Relaxed structures from a DFT study of these cases:
- pseudomorphic Ag on Au(111)
- Ag (Fm-3m)

They can include metastable forms and reference structures, such as a clean host or a free molecule. Learned potentials proposed many of the starting structures, and made any amorphous part.

A clean slab (Au8), relaxed in r2SCAN+rVV10 with the first 2 atoms held:
8
Lattice="2.8996 0 0 1.4498 2.5112 0 0 0 38.6" pbc="T T F"
Au 1.45 0.837 2
Au 2.9 1.674 4.367
Au 0 0 6.73
Au 1.45 0.837 9.109
Au 2.9 1.674 11.483
Au 0 0 13.861
Au 1.45 0.837 16.222
Au 2.9 1.674 18.623

Whole layers (AgAu8), relaxed in r2SCAN+rVV10 with the first 2 atoms held:
9
Lattice="2.8996 0 0 1.4498 2.5112 0 0 0 38.6" pbc="T T F"
Au 1.45 0.837 2
Au 2.9 1.674 4.367
Au 0 0 6.728
Au 1.45 0.837 9.094
Au 2.9 1.674 11.465
Au 2.9 0.001 13.835
Au 1.45 0.839 16.202
Au 2.9 1.677 18.59
Ag 2.9 0.003 20.938

Whole layers (AgAu8), relaxed in r2SCAN+rVV10 with the first 2 atoms held:
9
Lattice="2.8996 0 0 1.4498 2.5112 0 0 0 38.6" pbc="T T F"
Au 1.45 0.837 2
Au 2.9 1.674 4.367
Au 2.898 0 6.729
Au 1.448 0.837 9.097
Au 2.897 1.674 11.468
Au 2.896 0.001 13.84
Au 1.444 0.84 16.208
Au 2.893 1.678 18.604
Ag 1.443 0.841 20.959

A clean slab (Au8), relaxed in PBEsol with the first 2 atoms held:
8
Lattice="2.8872 0 0 1.4436 2.5004 0 0 0 38.4352" pbc="T T F"
Au 1.444 0.834 1.992
Au 2.887 1.667 4.349
Au 0 0 6.697
Au 1.444 0.834 9.062
Au 2.887 1.667 11.421
Au 0 0 13.786
Au 1.444 0.834 16.133
Au 2.887 1.667 18.508

Whole layers (AgAu8), relaxed in PBEsol with the first 2 atoms held:
9
Lattice="2.8872 0 0 1.4436 2.5004 0 0 0 38.4352" pbc="T T F"
Au 1.444 0.834 1.992
Au 2.887 1.667 4.349
Au 0 0 6.699
Au 1.444 0.833 9.057
Au 2.888 1.667 11.418
Au 0.001 0 13.779
Au 1.445 0.833 16.137
Au 2.888 1.667 18.507
Ag 1.445 2.5 20.833

A clean slab (Au8), relaxed in rev-vdW-DF2 with the first 2 atoms held:
8
Lattice="2.9225 0 0 1.4612 2.5309 0 0 0 38.9042" pbc="T T F"
Au 1.461 0.844 2.016
Au 2.922 1.687 4.402
Au 0 0 6.78
Au 1.461 0.844 9.176
Au 2.922 1.687 11.565
Au 0 0 13.961
Au 1.461 0.844 16.338
Au 2.922 1.687 18.755

Whole layers (AgAu8), relaxed in rev-vdW-DF2 with the first 2 atoms held:
9
Lattice="2.9225 0 0 1.4612 2.5309 0 0 0 38.9042" pbc="T T F"
Au 1.461 0.844 2.016
Au 2.922 1.687 4.402
Au 0 0 6.778
Au 1.461 0.844 9.161
Au 2.922 1.688 11.547
Au 2.922 0.001 13.934
Au 1.461 0.846 16.318
Au 2.922 1.69 18.721
Ag 2.922 0.003 21.087

A clean slab (Au8), relaxed in RPBE with the first 2 atoms held:
8
Lattice="2.9686 0 0 1.4843 2.5709 0 0 0 39.5179" pbc="T T F"
Au 1.484 0.857 2.048
Au 2.969 1.714 4.471
Au 0 0 6.887
Au 1.484 0.857 9.323
Au 2.969 1.714 11.753
Au 0 0 14.188
Au 1.484 0.857 16.604
Au 2.969 1.714 19.065

Whole layers (AgAu8), relaxed in RPBE with the first 2 atoms held:
9
Lattice="2.9686 0 0 1.4843 2.5709 0 0 0 39.5179" pbc="T T F"
Au 1.484 0.857 2.048
Au 2.969 1.714 4.471
Au 1.484 2.568 6.888
Au 1.484 0.851 9.31
Au 2.969 1.704 11.736
Au 1.484 2.558 14.163
Au 1.484 0.842 16.585
Au 2.969 1.697 19.03
Ag 1.484 2.553 21.448

Whole layers (Ag2Au8), relaxed in r2SCAN+rVV10 with the first 2 atoms held:
10
Lattice="2.8996 0 0 1.4498 2.5112 0 0 0 38.6" pbc="T T F"
Au 1.45 0.837 2
Au 2.9 1.674 4.367
Au 2.898 0.001 6.729
Au 1.447 0.839 9.106
Au 2.897 1.678 11.479
Au 2.895 0.006 13.855
Au 1.444 0.844 16.229
Au 2.893 1.683 18.632
Ag 2.893 0.009 20.978
Ag 1.443 0.847 23.303

Whole layers (Ag2Au8), relaxed in r2SCAN+rVV10 with the first 2 atoms held:
10
Lattice="2.8996 0 0 1.4498 2.5112 0 0 0 38.6" pbc="T T F"
Au 1.45 0.837 2
Au 2.9 1.674 4.367
Au 2.899 0.003 6.729
Au 1.448 0.843 9.105
Au 2.897 1.683 11.478
Au 2.897 0.012 13.853
Au 1.446 0.852 16.227
Au 2.895 1.692 18.63
Ag 2.894 0.018 20.981
Ag 2.894 1.693 23.312

Whole layers (Ag2Au8), relaxed in PBEsol with the first 2 atoms held:
10
Lattice="2.8872 0 0 1.4436 2.5004 0 0 0 38.4352" pbc="T T F"
Au 1.444 0.834 1.992
Au 2.887 1.667 4.349
Au 1.447 2.492 6.699
Au 1.45 0.815 9.065
Au 2.897 1.639 11.427
Au 1.456 2.465 13.792
Au 1.457 0.793 16.155
Au 2.901 1.624 18.54
Ag 1.457 2.457 20.872
Ag 1.457 0.79 23.176

Whole layers (Ag2Au8), relaxed in rev-vdW-DF2 with the first 2 atoms held:
10
Lattice="2.9225 0 0 1.4612 2.5309 0 0 0 38.9042" pbc="T T F"
Au 1.461 0.844 2.016
Au 2.922 1.687 4.402
Au 2.922 0.001 6.782
Au 1.46 0.846 9.178
Au 2.92 1.69 11.57
Au 2.92 0.004 13.966
Au 1.458 0.848 16.358
Au 2.918 1.693 18.776
Ag 2.918 0.006 21.138
Ag 1.457 0.849 23.482

Whole layers (Ag2Au8), relaxed in RPBE with the first 2 atoms held:
10
Lattice="2.9686 0 0 1.4843 2.5709 0 0 0 39.5179" pbc="T T F"
Au 1.484 0.857 2.048
Au 2.969 1.714 4.471
Au 2.968 0.001 6.888
Au 1.483 0.859 9.322
Au 2.966 1.717 11.752
Au 2.965 0.004 14.187
Au 1.481 0.862 16.617
Au 2.965 1.719 19.078
Ag 2.964 0.006 21.495
Ag 1.48 0.863 23.913

Whole layers (Ag3Au8), relaxed in r2SCAN+rVV10 with the first 2 atoms held:
11
Lattice="2.8996 0 0 1.4498 2.5112 0 0 0 38.6" pbc="T T F"
Au 1.45 0.837 2
Au 2.9 1.674 4.367
Au 1.449 2.509 6.729
Au 1.449 0.834 9.1
Au 2.898 1.669 11.474
Au 1.449 2.505 13.845
Au 1.448 0.831 16.217
Au 2.898 1.667 18.613
Ag 1.447 2.504 20.962
Ag 1.446 0.83 23.293
Ag 2.896 1.667 25.63

Whole layers (Ag3Au8), relaxed in r2SCAN+rVV10 with the first 2 atoms held:
11
Lattice="2.8996 0 0 1.4498 2.5112 0 0 0 38.6" pbc="T T F"
Au 1.45 0.837 2
Au 2.9 1.674 4.367
Au 0 0 6.729
Au 1.449 0.837 9.1
Au 2.899 1.675 11.474
Au 2.899 0.001 13.845
Au 1.449 0.839 16.217
Au 2.899 1.677 18.614
Ag 2.898 0.003 20.963
Ag 1.449 0.84 23.298
Ag 2.899 0.003 25.64

Whole layers (Ag3Au8), relaxed in PBEsol with the first 2 atoms held:
11
Lattice="2.8872 0 0 1.4436 2.5004 0 0 0 38.4352" pbc="T T F"
Au 1.444 0.834 1.992
Au 2.887 1.667 4.349
Au 1.441 2.492 6.699
Au 1.438 0.816 9.058
Au 2.879 1.642 11.42
Au 1.433 2.47 13.78
Au 1.432 0.799 16.141
Au 2.875 1.63 18.518
Ag 1.431 2.463 20.854
Ag 1.432 0.796 23.17
Ag 2.875 1.629 25.483

Whole layers (Ag3Au8), relaxed in rev-vdW-DF2 with the first 2 atoms held:
11
Lattice="2.9225 0 0 1.4612 2.5309 0 0 0 38.9042" pbc="T T F"
Au 1.461 0.844 2.016
Au 2.922 1.687 4.402
Au 1.461 2.529 6.78
Au 1.46 0.84 9.166
Au 2.921 1.682 11.556
Au 1.46 2.525 13.944
Au 1.46 0.837 16.333
Au 2.92 1.68 18.744
Ag 1.458 2.524 21.112
Ag 1.458 0.836 23.461
Ag 2.919 1.68 25.816

Whole layers (Ag3Au8), relaxed in RPBE with the first 2 atoms held:
11
Lattice="2.9686 0 0 1.4843 2.5709 0 0 0 39.5179" pbc="T T F"
Au 1.484 0.857 2.048
Au 2.969 1.714 4.471
Au 1.483 2.567 6.888
Au 1.481 0.85 9.314
Au 2.964 1.704 11.744
Au 1.478 2.558 14.172
Au 1.477 0.842 16.6
Au 2.96 1.697 19.056
Ag 1.475 2.553 21.478
Ag 1.475 0.839 23.897
Ag 2.959 1.695 26.33

Whole layers (AgAu8), relaxed in r2SCAN+rVV10 with the first 2 atoms held:
9
Lattice="2.8996 0 0 1.4498 2.5112 0 0 0 38.6" pbc="T T F"
Au 1.45 0.837 2
Au 2.9 1.674 4.367
Au 2.9 0.01 6.731
Au 1.45 0.858 9.101
Au 2.9 1.705 11.473
Au 2.9 0.04 13.849
Au 1.45 0.884 16.243
Ag 2.9 1.725 18.573
Au 2.9 0.053 20.913

Whole layers (AgAu8), relaxed in r2SCAN+rVV10 with the first 2 atoms held:
9
Lattice="2.8996 0 0 1.4498 2.5112 0 0 0 38.6" pbc="T T F"
Au 1.45 0.837 2
Au 2.9 1.674 4.367
Au 1.46 2.507 6.73
Au 1.472 0.829 9.099
Au 2.932 1.662 11.471
Au 1.491 2.496 13.847
Au 1.497 0.82 16.24
Ag 2.95 1.656 18.576
Au 1.501 0.818 20.923

Whole layers (AgAu8), relaxed in PBEsol with the first 2 atoms held:
9
Lattice="2.8872 0 0 1.4436 2.5004 0 0 0 38.4352" pbc="T T F"
Au 1.444 0.834 1.992
Au 2.887 1.667 4.349
Au 1.443 2.498 6.7
Au 1.443 0.829 9.057
Au 2.887 1.66 11.418
Au 1.443 2.492 13.782
Au 1.443 0.824 16.158
Ag 2.887 1.657 18.478
Au 1.443 2.49 20.802

Whole layers (AgAu8), relaxed in rev-vdW-DF2 with the first 2 atoms held:
9
Lattice="2.9225 0 0 1.4612 2.5309 0 0 0 38.9042" pbc="T T F"
Au 1.461 0.844 2.016
Au 2.922 1.687 4.402
Au 1.461 2.526 6.782
Au 1.461 0.834 9.168
Au 2.923 1.673 11.558
Au 1.462 2.513 13.95
Au 1.462 0.823 16.358
Ag 2.923 1.666 18.706
Au 1.462 2.509 21.063

Whole layers (AgAu8), relaxed in RPBE with the first 2 atoms held:
9
Lattice="2.9686 0 0 1.4843 2.5709 0 0 0 39.5179" pbc="T T F"
Au 1.484 0.857 2.048
Au 2.969 1.714 4.471
Au 1.484 2.569 6.889
Au 1.484 0.852 9.313
Au 2.969 1.707 11.74
Au 1.484 2.563 14.171
Au 1.484 0.849 16.621
Ag 2.969 1.707 19.02
Au 1.484 2.564 21.432
